Crystal record: LiAg2Cl3 (Cmcm)

This crystal was built from NaAg2Cl3 (I4/mmm; itself a constructed crystal) by replacing Na by Li, then rearranging the Li and Ag atoms into a pattern of space group Cmcm.

r2SCAN: meta-GGA DFT (VASP), gave the structure
HSE06: hybrid DFT (Quantum ESPRESSO), at the r2SCAN geometry
PBEsol: plane-wave DFT (VASP), relaxed for itself

Computing times, on virtual CPUs of a shared Intel Xeon server
Method | k-points | One run
r2SCAN (VASP) | 5×5×5 | not given
PBEsol (VASP) | 5×5×5 | not given
MN15-L (VASP) | 5×5×5 | not given
revTPSS (VASP) | 5×5×5 | not given
HSE06 (Quantum ESPRESSO) | 3×3×3 | 20 min on 16 CPUs
DD-RSH-CAM (VASP) | 3×3×3 | not given
One run is the wall time to compute the 12-atom cell from scratch, at fixed geometry with those k-points, plus any analysis of its bands, orbitals and charges, which differs between methods. One run of DD-RSH-CAM (VASP) leaves out the run for its permittivity.

The HSE06 k-mesh misses a band edge, which was reached by a step of 0.48 eV along the r2SCAN bands. Optical values are for the mean permittivity over polarisations, from direct transitions, broadened by 0.1 eV or more, and lack excitons, local fields and phonons. They have a k-mesh of their own (8×8×8), which can leave them a few per cent off. For HSE06 they come from the transitions of r2SCAN, all moved by the difference between the direct gaps, which can jump by a few tenths of an eV where that gap changes its k-point or its bands. The onset of absorption is not the band gap. In tests on known crystals, it was typically 23% too low in PBEsol and 8% too low in r2SCAN, but 9% too high with the hybrid HSE06. In tests on transparent crystals, the index at 589 nm was typically 11% too high in PBEsol and 6% too high in r2SCAN, and 3 or 4% off with the hybrid HSE06.

The crystal is orthorhombic, Cmcm (No. 63), with a = 5.458 Å, b = 16.327 Å, c = 5.408 Å. Its sites are Li 4c (0, 0.5797, 1/4); Ag 4c (0, 0.0878, 3/4), 4c (0, 0.2546, 1/4); Cl 4c (0, 0.4259, 1/4), 4c (0, 0.0849, 1/4), 4c (0, 0.7353, 1/4). Li has 6 Cl at 2.51 to 2.73 Å; Ag has 6 Cl at 2.70 to 2.89 Å.

At 0 K, PBEsol finds a vibration that is very soft or unstable.

Property | Method and value
Band gap (eV) | r2SCAN gives 1.78, HSE06 gives 2.63, PBEsol gives 1.11
Formation energy (eV/atom) | r2SCAN gives −1.087, PBEsol gives −0.887
Volume per atom (Å³) | r2SCAN gives 20.08, PBEsol gives 19.25
Onset of strong absorption (10 per μm), in eV | r2SCAN gives 4.02, HSE06 gives 4.95, PBEsol gives 3.47
Reflectance at 589 nm (%) | r2SCAN gives 12.2, HSE06 gives 10.5, PBEsol gives 15.7
Refractive index at 589 nm | r2SCAN gives 2.07, HSE06 gives 1.96, PBEsol gives 2.31

In r2SCAN the gap is indirect; the valence edge is mainly Ag d and Cl p; the conduction edge is mainly Ag s and Cl s. The hybrid DD-RSH-CAM in the program VASP disagrees on the band gap, giving 3.95 eV.